Relaxed structures: P212121 BeO2H2(011) on Fm-3m LiBr(100)

2 cells of BeO2H2(011) on 5 of LiBr(100), with [100] along [01-3]; the film is strained by +3.4% and −2.9% in the plane and +0.1% along its normal. The learned potential PET-MAD placed the film on the substrate, for up to three pairs of terminations. DFT then relaxed up to 6 Å on each side of the interface, with the rest of the substrate held and the rest of the film rigid, and the same atoms of each slab alone.

The interface (32 Be, 35 Br, 64 H, 35 Li and 64 O atoms), relaxed in r2SCAN+rVV10:
230
Lattice="3.8478 7.6956 0 -7.6956 3.8478 0 0 0 48" pbc="T T F"
Br -1.922 1.92 7.186
Br -5.77 5.768 7.186
Br -1.922 5.768 7.186
Br 1.925 5.768 7.186
Br -1.922 9.615 7.186
Li -7.694 3.849 7.421
Li -3.846 3.849 7.421
Li 0.002 3.849 7.421
Li -3.846 7.697 7.421
Li 0.002 7.697 7.421
Li -1.912 1.931 9.899
Li -5.76 5.779 9.899
Li -1.912 5.779 9.899
Li 1.936 5.779 9.899
Li -1.912 9.627 9.899
Br -3.846 3.845 9.983
Br 0.002 3.845 9.983
Br -3.846 7.692 9.983
Br 0.002 7.692 9.983
Br -3.846 11.54 9.983
Li 0 0 12.666
Br -1.924 1.924 12.666
Li -3.848 3.848 12.666
Li 0 3.848 12.666
Br -5.772 5.772 12.666
Br -1.924 5.772 12.666
Br 1.924 5.772 12.666
Li -3.848 7.696 12.666
Li 0 7.696 12.666
Br -1.924 9.62 12.666
Br 0 0 15.387
Li -1.924 1.924 15.387
Br -3.848 3.848 15.387
Br 0 3.848 15.387
Li -5.772 5.772 15.387
Li -1.924 5.772 15.387
Li 1.924 5.772 15.387
Br -3.848 7.696 15.387
Br 0 7.696 15.387
Li -1.924 9.62 15.387
Li 0 0 18.108
Br -1.924 1.924 18.108
Li -3.848 3.848 18.108
Li 0 3.848 18.108
Br -5.772 5.772 18.108
Br -1.924 5.772 18.108
Br 1.924 5.772 18.108
Li -3.848 7.696 18.108
Li 0 7.696 18.108
Br -1.924 9.62 18.108
Li 1.976 5.731 20.744
Br -3.848 3.847 20.817
Br 0.017 3.854 20.783
Li -5.693 5.788 20.816
Br 0.045 7.645 20.822
Br -3.848 7.705 20.847
Br 3.812 7.704 20.799
Li -1.911 9.62 20.812
Li -1.982 1.96 20.88
Li -1.992 5.748 20.879
Li -0.038 0.045 23.316
Li -0.071 3.787 23.297
Li 0.026 7.684 23.366
Br -1.891 9.602 23.419
Br -5.875 5.853 23.524
Br -1.827 5.642 23.585
Br -1.928 1.897 23.712
Li -4.046 3.902 24.039
Br 1.976 5.864 23.968
Li -3.478 7.718 23.973
H -5.533 3.166 25.696
O -4.748 3.715 25.842
H -5.756 6.193 25.793
O -3.204 7.548 25.831
H -4.09 10.087 25.879
H -3.874 6.887 26.062
H 1.447 5.175 26.279
H -1.77 6.545 26.283
H -3.663 2.761 26.389
O -3.486 10.074 26.633
H -0.325 1.593 26.67
O -5.462 6.133 26.714
O 1.046 4.637 26.98
O -1.235 6.147 27.009
O -0.78 0.881 27.131
O -3.051 2.321 27.059
Be -4.963 4.646 27.138
Be -3.14 8.545 27.074
Be -0.449 4.856 27.239
Be 1.535 8.71 27.242
H -1.113 9.303 27.546
H -2.936 5.425 27.594
Be -5.68 7.379 27.719
Be -3.688 11.228 27.746
O -3.542 4.747 27.938
O -1.679 8.579 27.852
O 0.804 7.588 27.987
O -1.102 3.81 28.14
Be -0.779 7.249 28.129
Be -2.663 3.387 28.201
O -6.086 4.092 28.184
O -4.277 8.051 28.172
H 1.457 7.045 28.466
H -0.423 3.275 28.594
H -4.489 9.673 28.935
H -6.41 5.818 28.954
O 1.294 2.939 29.078
H -5.883 3.819 29.098
O 3.238 6.794 29.077
H -4.032 7.727 29.058
O -2.874 2.701 29.647
H -3.557 5.146 29.624
O -0.953 6.58 29.606
H -1.67 8.986 29.645
H -1.689 5.949 29.729
H -3.628 2.089 29.758
H -1.49 1.501 30.157
H 0.442 5.353 30.153
O -3.144 5.156 30.51
O -1.221 9.004 30.51
Be 1.644 3.453 30.591
Be 3.568 7.301 30.591
O -6.34 3.62 30.841
O -4.416 7.468 30.841
O -0.995 1.048 30.861
O 0.929 4.896 30.861
Be -2.807 3.633 30.986
Be -0.883 7.48 30.986
H -6.251 4.532 31.18
H -4.327 8.38 31.18
H -0.727 4.204 31.4
H 1.197 8.052 31.4
Be -3.451 6.361 31.562
Be -1.527 10.209 31.562
O 1.117 2.378 31.677
O -1.345 3.518 31.71
O 3.04 6.226 31.677
O 0.579 7.366 31.71
Be -0.468 2.128 31.945
Be 1.455 5.976 31.945
O -3.94 3.134 32.03
O -2.016 6.982 32.03
H -5.955 6.17 32.421
H -4.031 10.018 32.421
H -4.123 4.746 32.735
H -2.199 8.594 32.735
H -3.709 2.814 32.929
O -4.126 5.71 32.914
H -1.785 6.662 32.929
O -2.202 9.557 32.914
O -0.579 1.551 33.449
H -1.236 3.957 33.442
O 1.345 5.399 33.449
H 0.688 7.804 33.442
H -1.283 0.899 33.626
H 0.641 4.746 33.626
H -6.845 4.15 33.94
H -4.921 7.998 33.94
O -0.829 3.998 34.33
O 1.095 7.846 34.33
Be -3.736 6.143 34.411
Be -1.812 9.991 34.411
O -4.024 2.462 34.661
O -6.375 3.738 34.681
O -2.1 6.31 34.661
O -4.451 7.586 34.681
Be -0.491 2.475 34.806
Be 1.433 6.323 34.806
H -3.936 3.374 35
H -2.012 7.222 35
H -6.107 6.894 35.22
H -4.183 10.742 35.22
Be -1.135 5.203 35.382
Be 0.789 9.051 35.382
O 0.97 2.36 35.53
O -4.263 5.068 35.497
O 2.894 6.208 35.53
O -2.34 8.916 35.497
Be -5.848 4.818 35.765
Be -3.925 8.666 35.765
O -1.625 1.976 35.85
O 0.299 5.824 35.85
H -3.639 5.012 36.241
H -1.715 8.86 36.241
H -1.373 1.638 36.736
H -1.877 3.657 36.683
H 0.55 5.486 36.736
H 0.046 7.505 36.683
O -1.802 4.624 36.771
O 0.122 8.472 36.771
H 0.846 2.799 37.301
H -6.832 3.602 37.349
O -6.068 4.198 37.261
H 2.77 6.647 37.301
H -4.908 7.45 37.349
O -4.144 8.046 37.261
H -4.702 3.063 37.777
H -2.778 6.911 37.777
O 1.24 2.788 38.189
Be -1.359 5.199 38.237
O 3.164 6.636 38.189
Be 0.565 9.046 38.237
O -3.903 2.857 38.298
O -1.979 6.705 38.298
O -1.656 1.392 38.479
O 0.268 5.24 38.479
Be -6.055 5.138 38.611
Be -4.131 8.985 38.611
H -1.385 2.248 38.845
H 0.539 6.096 38.845
Be -3.45 4.084 39.102
Be -1.526 7.932 39.102
O -4.54 5.178 39.247
O -2.616 9.026 39.247
Be 1.017 3.993 39.27
Be 2.941 7.84 39.27
O -1.995 4.288 39.408
O -0.071 8.136 39.408
H -4.26 6.068 39.496
H -2.336 9.916 39.496
O -7.057 4.41 39.66
O -5.133 8.258 39.66
H -1.234 3.974 40.036
H 0.69 7.822 40.036
O 0.124 3.618 40.514
O 2.048 7.466 40.514
H -6.86 4.457 40.597
H -4.936 8.304 40.597
H 0.151 2.712 40.828
H 2.075 6.56 40.828

The strained slab of P212121 BeO2H2(011) alone (32 Be, 64 H and 64 O atoms), relaxed in r2SCAN+rVV10:
160
Lattice="3.8478 7.6956 0 -7.6956 3.8478 0 0 0 28.8" pbc="T T F"
H -5.432 3.217 6.648
H -3.522 7.029 6.684
O -4.742 3.656 7.142
H -5.643 6.233 7.11
O -2.826 7.494 7.147
H -3.708 10.073 7.11
H -3.606 2.765 7.647
H -1.686 6.614 7.651
O -5.724 6.008 8.038
O -3.799 9.852 8.037
H -0.114 1.537 8.188
H 1.809 5.384 8.188
O -2.889 2.4 8.268
O -0.963 6.249 8.266
Be -5.048 4.54 8.416
Be -3.124 8.384 8.419
O -0.709 0.833 8.479
O 1.214 4.682 8.482
Be -0.302 4.942 8.616
Be 1.622 8.789 8.616
H -1.22 9.365 8.849
H -3.143 5.517 8.852
Be -5.66 7.251 9.089
Be -3.736 11.097 9.086
O -3.606 4.746 9.208
O -1.681 8.593 9.207
Be -2.618 3.459 9.456
O -6.106 3.907 9.474
O -1.055 3.897 9.451
Be -0.692 7.307 9.456
O 0.872 7.745 9.453
O -4.183 7.757 9.479
H -0.421 3.339 9.939
H 1.505 7.186 9.939
O 1.284 2.866 10.442
H -5.887 3.707 10.4
H -6.454 5.746 10.389
O 3.209 6.714 10.441
H -3.964 7.556 10.405
H -4.53 9.593 10.389
O -2.845 2.743 10.92
O -0.92 6.591 10.919
H -3.575 2.102 10.999
H -3.571 5.131 10.961
H -1.65 5.951 10.998
H -1.647 8.979 10.961
H -1.479 1.503 11.484
H 0.445 5.35 11.484
O -3.141 5.148 11.838
O -1.217 8.996 11.838
Be 1.647 3.445 11.919
Be 3.571 7.293 11.919
O -0.992 1.04 12.189
O -6.337 3.612 12.169
O 0.932 4.887 12.189
O -4.413 7.46 12.169
Be -2.804 3.624 12.314
Be -0.88 7.472 12.314
H -6.248 4.524 12.508
H -4.324 8.372 12.508
H -0.723 4.196 12.728
H 1.2 8.044 12.728
Be -3.448 6.353 12.89
Be -1.524 10.2 12.89
O 1.12 2.37 13.005
O -1.342 3.51 13.038
O 3.044 6.218 13.005
O 0.582 7.358 13.038
Be -0.465 2.12 13.273
Be 1.458 5.968 13.273
O -3.937 3.126 13.358
O -2.013 6.974 13.358
H -5.952 6.162 13.749
H -4.028 10.01 13.749
H -4.12 4.738 14.063
H -2.196 8.585 14.063
O -4.123 5.702 14.242
O -2.199 9.549 14.242
H -3.705 2.806 14.257
H -1.782 6.654 14.257
O -0.576 1.543 14.777
H -1.233 3.948 14.77
O 1.348 5.391 14.777
H 0.691 7.796 14.77
H -1.28 0.89 14.953
H 0.644 4.738 14.953
H -6.842 4.142 15.268
H -4.918 7.99 15.268
O -0.826 3.99 15.658
Be -3.733 6.135 15.739
O 1.098 7.838 15.658
Be -1.809 9.983 15.739
O -4.021 2.454 15.989
O -6.372 3.73 16.009
O -2.097 6.302 15.989
O -4.448 7.577 16.009
Be -0.488 2.467 16.134
Be 1.436 6.314 16.134
H -3.933 3.366 16.328
H -2.009 7.214 16.328
H -6.104 6.886 16.548
H -4.18 10.734 16.548
Be -1.132 5.195 16.71
Be 0.792 9.043 16.71
O -4.26 5.06 16.825
O -2.336 8.908 16.825
O 0.973 2.352 16.858
O 2.897 6.2 16.858
Be -5.845 4.81 17.093
Be -3.921 8.658 17.093
O -1.621 1.968 17.178
O 0.302 5.816 17.178
H -3.636 5.004 17.569
H -1.712 8.852 17.569
H -1.874 3.649 18.011
H 0.05 7.497 18.011
H -1.37 1.63 18.064
O -1.799 4.616 18.099
H 0.553 5.478 18.064
O 0.125 8.464 18.099
H 0.849 2.791 18.629
O -6.065 4.19 18.589
H 2.773 6.638 18.629
O -4.141 8.038 18.589
H -6.829 3.594 18.677
H -4.905 7.441 18.677
H -4.699 3.055 19.105
H -2.775 6.903 19.105
O 1.243 2.78 19.517
O 3.167 6.628 19.517
O -3.9 2.849 19.626
Be -1.356 5.19 19.565
O -1.976 6.696 19.626
Be 0.568 9.038 19.565
O -1.653 1.384 19.807
O 0.271 5.231 19.807
Be -6.052 5.129 19.938
Be -4.128 8.977 19.938
H -1.382 2.24 20.173
H 0.542 6.087 20.173
Be -3.447 4.076 20.43
Be -1.523 7.924 20.43
Be 1.02 3.984 20.597
O -4.537 5.17 20.575
Be 2.944 7.832 20.597
O -2.613 9.018 20.575
O -1.992 4.28 20.736
O -0.068 8.127 20.736
H -4.257 6.06 20.824
H -2.333 9.908 20.824
O -7.054 4.402 20.988
O -5.13 8.25 20.988
H -1.231 3.966 21.364
H 0.693 7.814 21.364
O 0.128 3.61 21.842
O 2.051 7.458 21.842
H -6.857 4.448 21.925
H -4.933 8.296 21.925
H 0.154 2.704 22.156
H 2.078 6.552 22.156
